Relaxed surfaces of MnCu3Cr4O12 (Im-3)

Miller indices refer to the conventional cell with roughly a = 7.2 Å. A slab's termination, or an adsorbate's site, needn't be the most stable one. Unless it was free, the lattice is the bulk crystal's, which may come from another functional.

A (100) slab (16 Cr, 12 Cu, 4 Mn and 48 O atoms, net moment 2 μB), relaxed in r2SCAN with the first 28 atoms held:
80
Lattice="7.1919 0 0 0 7.1919 0 0 0 27.4138" pbc="T T F"
Cr 1.794 1.794 11.277
Cr 5.39 1.802 11.284
Cr 1.802 5.39 11.284
Cr 5.398 5.398 11.277
O 5.939 0.003 11.687
O 1.253 7.189 11.687
O 3.593 1.392 11.825
O 3.599 5.8 11.825
Cu 0 0 13.079
Cu 3.596 0 13.079
O 1.392 2.343 13.075
O 5.8 2.343 13.082
Cu 0 3.596 13.079
Mn 3.596 3.596 13.079
O 1.392 4.849 13.082
O 5.8 4.849 13.075
O 3.599 1.392 14.332
O 3.593 5.8 14.332
O 1.253 0.003 14.47
O 5.939 7.189 14.47
Cr 1.802 1.802 14.873
Cr 5.398 1.794 14.88
Cr 1.794 5.398 14.88
Cr 5.39 5.39 14.873
O 2.343 3.599 15.283
O 4.849 3.593 15.283
O 0.003 2.204 15.421
O 7.189 4.988 15.421
O 3.637 1.574 7.168
O 3.555 5.618 7.168
O 1.427 0.004 7.299
O 5.765 7.187 7.299
Cr 5.31 1.634 7.737
Cr 1.882 5.558 7.737
Cr 1.894 1.786 7.76
Cr 5.298 5.406 7.76
O 7.164 2.19 8
O 0.028 5.002 8
O 2.243 3.593 8.159
O 4.949 3.599 8.159
Cu 0 3.596 9.315
Cu 3.596 0 9.499
O 4.975 1.247 9.475
O 2.216 1.256 9.476
Cu 3.596 3.596 9.48
O 2.217 5.945 9.475
O 4.976 5.936 9.476
Mn 0 0 9.673
O 7.188 2.172 10.615
O 0.004 5.02 10.615
O 2.347 3.593 10.879
O 4.845 3.599 10.879
Mn 0 0 16.425
Cu 3.596 3.596 16.619
Cu 3.596 0 16.702
O 2.126 1.159 16.726
O 4.876 1.328 16.727
Cu 0 3.596 16.675
O 2.316 5.864 16.727
O 5.066 6.033 16.726
O 7.086 2.085 17.872
O 2.261 3.488 17.917
O 4.931 3.704 17.917
O 0.106 5.107 17.872
Cr 5.321 1.975 18.522
Cr 1.871 5.217 18.522
Cr 1.64 1.752 18.552
Cr 5.552 5.44 18.552
O 5.497 0.174 19.239
O 1.695 7.018 19.239
O 3.412 1.802 19.401
O 3.78 5.39 19.401
Cu 3.596 0 19.685
Mn 3.596 3.596 20.003
Cu 0 0 20.167
O 5.448 2.905 20.244
O 1.744 4.287 20.244
O 0.733 1.869 20.258
Cu 0 3.596 20.325
O 6.459 5.323 20.258

A (110) slab (16 Cr, 12 Cu, 4 Mn and 48 O atoms), relaxed in r2SCAN with the first 32 atoms held:
80
Lattice="7.1919 0 0 0 10.171 0 0 0 23.7833" pbc="T T F"
O 7.189 0.672 10.474
O 3.593 5.758 10.474
Cr 1.794 0 10.566
Cr 5.39 0 10.577
Cu 0 2.543 10.571
Cu 3.596 2.543 10.571
Cr 1.794 5.085 10.577
Cr 5.39 5.085 10.566
Cu 0 7.628 10.571
Cu 3.596 7.628 10.571
O 7.189 4.413 10.669
O 3.593 9.499 10.669
O 2.343 1.556 11.553
O 4.849 1.561 11.558
O 1.253 6.647 11.558
O 5.939 6.642 11.553
O 2.204 4.197 12.23
O 4.988 4.202 12.225
O 1.392 9.287 12.225
O 5.8 9.282 12.23
O 0.003 2.64 12.442
O 3.599 7.726 12.442
Cu 0 0 13.114
Mn 3.596 0 13.114
Cr 1.802 2.537 13.114
Cr 5.398 2.548 13.114
Mn 0 5.085 13.114
Cu 3.596 5.085 13.114
Cr 1.802 7.634 13.114
Cr 5.398 7.623 13.114
O 3.599 2.445 13.787
O 0.003 7.531 13.787
O 1.323 3.778 7.008
O 5.891 3.79 7.005
O 2.295 8.875 7.005
O 4.919 8.864 7.008
O 3.608 2.592 7.443
O 0.012 7.678 7.443
Cu 0.012 4.907 7.774
Cu 3.608 9.992 7.774
Cr 1.92 2.638 8.065
Cr 5.297 2.641 8.06
Cr 1.701 7.727 8.06
Cr 5.517 7.724 8.065
Mn 0.002 0.2 8.401
Mn 3.598 5.285 8.401
O 2.049 0.8 8.568
O 5.143 0.797 8.591
O 1.547 5.883 8.591
O 5.645 5.886 8.568
O 0.009 2.37 8.683
O 3.605 7.456 8.683
O 2.334 3.531 9.544
O 5.93 8.617 9.544
O 4.878 3.517 9.556
O 1.282 8.602 9.556
O 1.401 0.854 14.004
O 5.799 0.876 14.008
O 4.997 5.939 14.004
O 2.203 5.962 14.008
O 1.284 3.595 14.744
O 4.88 8.68 14.744
O 5.923 3.569 14.763
O 2.327 8.655 14.763
Cr 1.699 0.104 15.629
Cr 5.458 0.177 15.641
Cr 5.295 5.19 15.629
Cr 1.862 5.263 15.641
Cu 3.479 2.507 15.702
Cu 0.033 2.596 15.692
Cu 7.075 7.592 15.702
Cu 3.629 7.682 15.692
O 3.622 0.604 15.782
O 0.026 5.689 15.782
O 3.573 4.392 15.881
O 7.169 9.477 15.881
O 1.38 1.608 16.499
O 5.942 1.551 16.536
O 2.346 6.637 16.536
O 4.976 6.693 16.499

A (111) slab (24 Cr, 18 Cu, 6 Mn and 72 O atoms, net moment 10.1 μB), relaxed in r2SCAN with the first 46 atoms held:
120
Lattice="10.171 0 0 5.0855 8.8083 0 0 0 26.2714" pbc="T T F"
O 4.202 0.623 10.827
O 7.531 3.327 10.827
O 3.524 4.858 10.827
O 1.561 0.125 11.292
O 9.282 1.29 11.292
O 4.413 7.394 11.292
Mn 5.085 2.936 11.374
Cu 10.171 2.936 11.374
Cu 7.628 7.34 11.374
Cu 12.714 7.34 11.374
O 11.055 4.585 11.452
O 8.615 5.75 11.452
O 10.843 7.281 11.452
O 6.642 1.011 11.925
O 2.64 2.551 11.925
O 5.974 5.246 11.925
Cr 0 0 12.405
Cr 7.634 4.407 12.414
Cr 12.708 4.407 12.414
Cr 10.171 8.802 12.414
O 9.287 3.559 12.903
O 12.616 6.263 12.903
O 8.61 7.794 12.903
O 4.413 1.522 13.368
O 6.647 3.061 13.368
O 4.197 4.226 13.368
O 10.843 1.409 13.528
Cu 2.543 1.468 13.45
Cu 7.628 1.468 13.45
Cu 5.085 5.872 13.45
Mn 10.171 5.872 13.45
O 5.969 7.522 13.528
O 13.7 8.686 13.528
O 11.727 3.947 14.001
O 7.726 5.487 14.001
O 11.06 8.182 14.001
Cr 5.085 2.936 14.481
Cr 10.171 2.93 14.49
Cr 7.623 7.343 14.49
Cr 12.719 7.343 14.49
O 2.445 0.391 14.979
O 8.61 1.922 14.979
O 4.202 6.495 14.979
O 9.499 4.458 15.445
O 11.732 5.997 15.445
O 9.282 7.162 15.445
O 10.669 1.507 7.082
O 4.163 1.776 7.144
O 6.551 2.717 7.144
O 4.542 4.315 7.144
O 6.142 7.624 7.082
O 13.702 8.486 7.082
Cu 7.472 1.154 7.279
Cu 2.349 1.761 7.279
Cu 5.436 5.894 7.279
O 11.653 3.842 7.698
O 7.672 5.604 7.698
Mn 10.171 5.872 7.748
O 11.188 8.171 7.698
Mn 0 0 7.94
Cr 5.085 2.936 7.928
Cr 10.245 2.857 8.405
Cr 7.523 7.316 8.405
Cr 12.745 7.444 8.405
O 2.178 0.39 8.72
O 8.744 1.691 8.72
O 4.334 6.727 8.72
O 9.464 4.452 9.129
O 11.754 5.97 9.129
O 9.294 7.194 9.129
Cu 5.106 0.043 9.234
Cu 2.57 4.364 9.234
Cu 7.58 4.401 9.234
O 5.98 1.679 9.357
O 3.55 2.79 9.357
O 5.727 4.339 9.357
O 11.097 2.393 9.887
O 6.695 6.809 9.887
O 12.721 8.414 9.887
Cr 2.542 1.437 10.329
Cr 7.656 1.483 10.329
Cr 5.059 5.889 10.329
Cr 10.171 5.872 10.385
Mn 0 0 15.204
Cu 7.664 4.412 15.497
Cu 12.689 4.431 15.497
Cu 10.16 8.774 15.497
O 5.932 1.652 15.673
O 3.55 2.845 15.673
O 5.774 4.311 15.673
O 11.013 2.19 16.087
O 6.561 6.984 16.087
O 12.939 8.442 16.087
Cr 2.55 1.475 16.588
Cr 7.618 1.471 16.588
Cr 5.088 5.862 16.588
Cr 10.171 5.872 16.592
O 4.131 0.378 17.093
O 7.778 3.388 17.093
O 3.347 5.042 17.093
Mn 5.085 2.936 17.318
Cu 10.053 2.881 17.611
Cu 12.82 7.266 17.611
Cu 7.639 7.47 17.611
O 10.999 4.474 17.768
O 8.546 5.854 17.768
O 10.968 7.288 17.768
O 1.645 0.259 17.901
O 9.124 1.295 17.901
O 4.487 7.254 17.901
O 6.342 1.346 18.234
O 3.08 2.643 18.234
O 5.835 4.819 18.234
Cr 5.271 0.02 18.418
Cr 2.467 4.234 18.418
Cr 7.519 4.555 18.418
Cr 0 0 18.468
O 8.097 3.993 19.766
O 12.835 5.016 19.766
O 9.581 8.608 19.766
